Relaxed point defects in ZnIrCu (C2/m)

Each is one defect in a periodic cell, named by the atoms that it adds and removes. Nearby atoms may have rearranged, and its site needn't be the most stable one. Unless it was free, the lattice is the bulk crystal's, which may come from another functional.

One Cu vacancy (Cu23Ir24Zn24), relaxed in r2SCAN:
71
Lattice="-3.0873 -7.9836 -4.225 -3.0873 7.9836 -4.225 4.5992 0 -12.8888" pbc="T T T"
Ir -0.046 -2.658 -19.238
Ir -0.046 2.658 -19.238
Zn -0.787 -1.35 -17.072
Zn -0.787 1.35 -17.072
Ir 0.752 -6.682 -14.953
Cu 0.749 -3.994 -14.975
Ir 0.757 -1.316 -14.964
Ir 0.757 1.316 -14.964
Cu 0.749 3.994 -14.975
Ir 0.752 6.682 -14.953
Ir -1.559 -2.677 -14.942
Cu -1.562 0 -14.933
Ir -1.559 2.677 -14.942
Cu 2.294 -3.987 -12.864
Cu 2.294 3.987 -12.864
Zn -0.021 -5.341 -12.827
Zn -0.02 -2.644 -12.821
Zn -2.327 -1.353 -12.784
Zn 2.305 -1.335 -12.839
Cu -4.635 0 -12.754
Cu -0.019 0 -12.82
Zn 2.305 1.335 -12.839
Zn -2.327 1.353 -12.784
Zn -0.02 2.644 -12.821
Zn -0.021 5.341 -12.827
Ir -0.788 -6.665 -10.669
Cu -0.788 -3.993 -10.669
Ir 1.524 -2.674 -10.71
Ir -0.788 -1.315 -10.669
Cu 1.527 0 -10.707
Ir -0.788 1.315 -10.669
Ir 1.524 2.674 -10.71
Cu -0.788 3.993 -10.669
Ir -0.788 6.665 -10.669
Ir -3.099 -2.674 -10.628
Cu -3.102 0 -10.631
Ir -3.099 2.674 -10.628
Cu 0.756 -3.992 -8.557
Zn 0.752 -1.353 -8.554
Cu 3.059 0 -8.585
Zn 0.752 1.353 -8.554
Cu 0.756 3.992 -8.557
Zn -1.554 -5.341 -8.512
Cu -3.869 -3.987 -8.474
Zn -1.555 -2.644 -8.518
Zn -3.88 -1.335 -8.5
Cu -1.556 0 -8.519
Zn -3.88 1.335 -8.5
Zn -1.555 2.644 -8.518
Cu -3.869 3.987 -8.474
Zn -1.554 5.341 -8.512
Ir -2.327 -6.682 -6.385
Cu -2.325 -3.994 -6.363
Ir -0.016 -2.677 -6.397
Ir -2.332 -1.316 -6.375
Cu -4.647 0 -6.359
Cu -0.014 0 -6.406
Ir -2.332 1.316 -6.375
Ir -0.016 2.677 -6.397
Cu -2.325 3.994 -6.363
Ir -2.327 6.682 -6.385
Zn -0.789 -1.35 -4.266
Zn -0.789 1.35 -4.266
Zn -3.087 -5.422 -4.225
Zn -3.087 -2.663 -4.225
Cu -3.087 0 -4.225
Zn -3.087 2.663 -4.225
Zn -3.087 5.422 -4.225
Ir -1.53 -2.658 -2.101
Cu -1.527 0 -2.091
Ir -1.53 2.658 -2.101
